Relaxed structures: YOI on ZrNBr

In the stack, the two sheets are strained by up to about 3% to share a cell.

The stack (Br32I24N32O24Y24Zr32), relaxed in r2SCAN+rVV10:
168
Lattice="12.5088 0 0 5.6404 14.7381 0 0 0 30.2546" pbc="T T F"
Br 0.969 1.836 7.001
Br 7.224 1.836 7.001
Br 4.019 3.679 7.001
Br 10.274 3.679 7.001
Br 7.07 5.52 7
Br 13.325 5.52 7
Br 3.866 7.363 7.001
Br 10.121 7.363 7.001
Br 6.916 9.206 7
Br 13.171 9.206 7
Br 9.966 11.047 7.001
Br 16.22 11.047 7.001
Br 6.762 12.89 7.001
Br 13.017 12.89 7.001
Br 9.813 14.732 7.001
Br 16.067 14.732 7.001
Zr 0 -0.001 8.979
Zr 6.255 0 8.98
Zr 3.051 1.842 8.979
Zr 9.304 1.841 8.98
Zr 6.101 3.685 8.98
Zr 12.355 3.686 8.979
Zr 2.898 5.526 8.979
Zr 9.152 5.526 8.979
Zr 5.947 7.369 8.979
Zr 12.202 7.369 8.979
Zr 8.997 9.21 8.979
Zr 15.252 9.21 8.98
Zr 5.794 11.053 8.979
Zr 12.049 11.053 8.98
Zr 8.844 12.894 8.979
Zr 15.099 12.895 8.979
N 5.147 1.821 9.418
N 11.401 1.821 9.417
N 1.943 3.663 9.416
N 8.197 3.663 9.417
N 4.993 5.505 9.418
N 11.248 5.505 9.417
N 8.044 7.347 9.416
N 14.298 7.347 9.417
N 4.84 9.188 9.417
N 11.094 9.189 9.417
N 7.89 11.031 9.416
N 14.145 11.032 9.417
N 10.941 12.874 9.416
N 17.194 12.873 9.416
N 7.736 14.716 9.417
N 13.991 14.716 9.417
N 6.244 0.023 11.142
N 12.496 0.02 11.14
N 3.04 1.865 11.141
N 9.291 1.863 11.142
N 6.089 3.706 11.143
N 12.345 3.707 11.139
N 2.885 5.549 11.143
N 9.139 5.549 11.14
N 5.935 7.39 11.141
N 12.191 7.391 11.141
N 8.986 9.234 11.14
N 15.241 9.234 11.142
N 5.781 11.075 11.141
N 12.038 11.074 11.141
N 8.833 12.916 11.139
N 15.087 12.919 11.142
Zr 2.085 -0.001 11.577
Zr 8.339 0 11.581
Zr 5.135 1.842 11.579
Zr 11.389 1.842 11.576
Zr 1.931 3.685 11.578
Zr 8.186 3.686 11.579
Zr 4.981 5.527 11.58
Zr 11.236 5.527 11.577
Zr 8.032 7.37 11.577
Zr 14.286 7.37 11.579
Zr 4.828 9.211 11.579
Zr 11.082 9.211 11.578
Zr 7.879 11.054 11.578
Zr 14.133 11.054 11.579
Zr 10.929 12.896 11.576
Zr 17.184 12.896 11.577
Br 4.163 0.001 13.548
Br 0.962 1.846 13.538
Br 10.272 3.694 13.543
Br 10.422 0.008 13.566
Br 7.217 1.848 13.571
Br 4.012 3.689 13.568
Br 7.067 5.537 13.558
Br 13.313 5.532 13.561
Br 3.861 7.373 13.563
Br 10.108 7.377 13.553
Br 6.907 9.222 13.554
Br 13.166 9.211 13.558
Br 9.965 11.055 13.553
Br 16.214 11.064 13.56
Br 6.759 12.901 13.558
Br 13.007 12.9 13.561
I 4.719 0.79 17.269
I 1.016 2.014 17.28
I 9.82 3.236 17.275
I 6.122 4.465 17.262
I 2.429 5.697 17.259
I 11.241 6.922 17.263
I 7.539 8.147 17.263
I 3.836 9.379 17.258
I 12.642 10.614 17.259
I 8.939 11.842 17.262
I 5.24 13.066 17.259
I 14.055 14.296 17.259
Y 10.968 0.784 19.171
Y 7.269 2.012 19.171
Y 3.571 3.241 19.171
Y 12.379 4.469 19.172
Y 8.679 5.697 19.171
Y 4.979 6.925 19.17
Y 13.789 8.153 19.17
Y 10.09 9.382 19.171
Y 6.39 10.61 19.17
Y 15.199 11.838 19.169
Y 11.5 13.066 19.17
Y 7.8 14.294 19.172
O 0.31 0.17 20.267
O 6.565 0.17 20.254
O 2.865 1.398 20.254
O 9.119 1.398 20.268
O 5.419 2.627 20.267
O 11.673 2.626 20.254
O 1.721 3.856 20.267
O 7.974 3.855 20.254
O 4.275 5.083 20.253
O 10.53 5.083 20.267
O 6.829 6.311 20.266
O 13.084 6.311 20.253
O 3.13 7.539 20.266
O 9.385 7.54 20.253
O 5.685 8.768 20.252
O 11.94 8.768 20.266
O 8.239 9.996 20.266
O 14.494 9.995 20.252
O 4.54 11.224 20.266
O 10.795 11.224 20.253
O 7.095 12.452 20.253
O 13.35 12.452 20.266
O 9.65 13.68 20.266
O 15.904 13.679 20.252
Y 4.715 0.784 21.348
Y 1.015 2.012 21.348
Y 9.824 3.24 21.348
Y 6.125 4.468 21.349
Y 2.425 5.697 21.349
Y 11.235 6.925 21.348
Y 7.535 8.153 21.348
Y 3.835 9.381 21.348
Y 12.645 10.61 21.348
Y 8.945 11.838 21.348
Y 5.245 13.066 21.349
Y 14.055 14.294 21.349
I 10.969 0.784 23.256
I 7.27 2.012 23.256
I 3.57 3.24 23.256
I 12.379 4.469 23.256
I 8.68 5.697 23.255
I 4.98 6.925 23.256
I 13.789 8.153 23.256
I 10.09 9.381 23.255
I 6.391 10.609 23.256
I 15.199 11.838 23.256
I 11.5 13.066 23.255
I 7.801 14.293 23.256
